Relaxed structures: amorphous Nb93Si7 oxide

A learned potential made each cell by melting and quenching, and DFT then relaxed it at 0 K.

A cell of the glass, with its volume free (Nb26O69Si2), relaxed in r2SCAN+rVV10:
97
Lattice="11.5159 0 0 0 11.5159 0 0 0 11.5159" pbc="T T T"
O 0.781 2.162 0.119
O 0.509 6.653 0.176
O 11.287 10.918 0.261
O 3.458 2.481 0.375
O 6.028 2.621 0.612
O 6.49 8.093 0.674
O 1.306 8.915 0.838
Nb 6.447 0.786 1.014
O 10.486 3.774 0.983
O 2.211 11.5 1.302
O 8.345 1.331 1.405
Nb 2.073 1.87 1.439
O 4.37 9.642 1.583
O 4.329 4.694 1.707
Nb 0.767 7.34 1.948
O 4.877 0.621 1.977
Nb 0.383 10.486 2.004
O 1.331 3.504 2.347
O 2.481 6.641 2.34
Nb 5.835 8.647 2.301
O 6.948 10.634 2.28
O 0.073 0.873 2.548
O 10.962 6.076 2.495
O 9.797 10.659 2.591
Nb 11.174 4.205 2.727
Si 3.891 5.879 2.722
O 5.097 6.944 2.749
Nb 9.618 1.243 2.76
O 11.385 8.759 2.808
Nb 3.617 10.849 2.923
O 1.901 10.267 3.346
O 2.875 1.449 3.366
O 9.962 2.985 3.503
O 7.406 8.521 3.511
Nb 8.264 10.203 3.722
O 4.591 9.256 3.919
O 8.551 0.692 4.113
O 3.56 5.193 4.154
O 0.36 4.764 4.525
O 4.24 11.405 4.784
Nb 3.355 1.644 5.237
Nb 2.002 5.012 5.239
O 6.931 10.632 5.218
O 1.773 7.04 5.321
O 9.391 9.699 5.26
O 2.246 3.124 5.543
Nb 5.376 9.817 5.598
O 4.882 2.431 5.909
O 5.888 7.987 6.076
O 8.39 5.949 6.157
O 5.544 4.991 6.262
O 2.546 0.693 6.721
Nb 6.602 6.356 6.69
O 11.085 6.219 6.929
O 11.513 8.788 6.89
O 1.924 5.313 7.113
Nb 1.201 7.387 7.053
Nb 9.678 9.501 7.075
Si 9.546 6.249 7.309
O 4.738 10.242 7.273
Nb 5.267 3.327 7.678
O 9.162 7.786 7.722
O 2.739 8.462 7.689
O 7.158 3.468 7.835
O 7.918 10.091 7.942
O 10.435 10.912 8.007
O 3.896 4.441 8.209
O 4.54 1.806 8.492
O 9.203 5.218 8.514
Nb 2.706 1.005 8.552
O 6.58 6.306 8.552
O 1.997 2.709 8.785
Nb 3.955 9.372 8.9
Nb 2.091 4.666 9.042
O 1.407 6.644 9.095
O 1.263 0.049 9.277
Nb 7.806 4.346 9.472
O 5.657 8.753 9.506
O 3.704 11.069 9.526
O 0.232 4.336 9.731
O 10.668 1.514 9.756
O 0.009 9.13 9.802
Nb 7.534 10.04 9.766
O 5.841 3.872 9.888
Nb 10.982 11.169 9.877
O 8.085 8.393 10.238
O 3.033 8.472 10.34
O 9.063 10.915 10.287
O 8.876 3.205 10.393
Nb 6.453 7.083 10.536
Nb 1.224 8.003 10.531
O 3.006 4.627 10.614
Nb 10.85 3.104 10.738
O 7.714 5.72 10.828
O 6.429 11.296 10.978
O 5.102 6.009 11.103
Nb 4.728 3.961 11.512
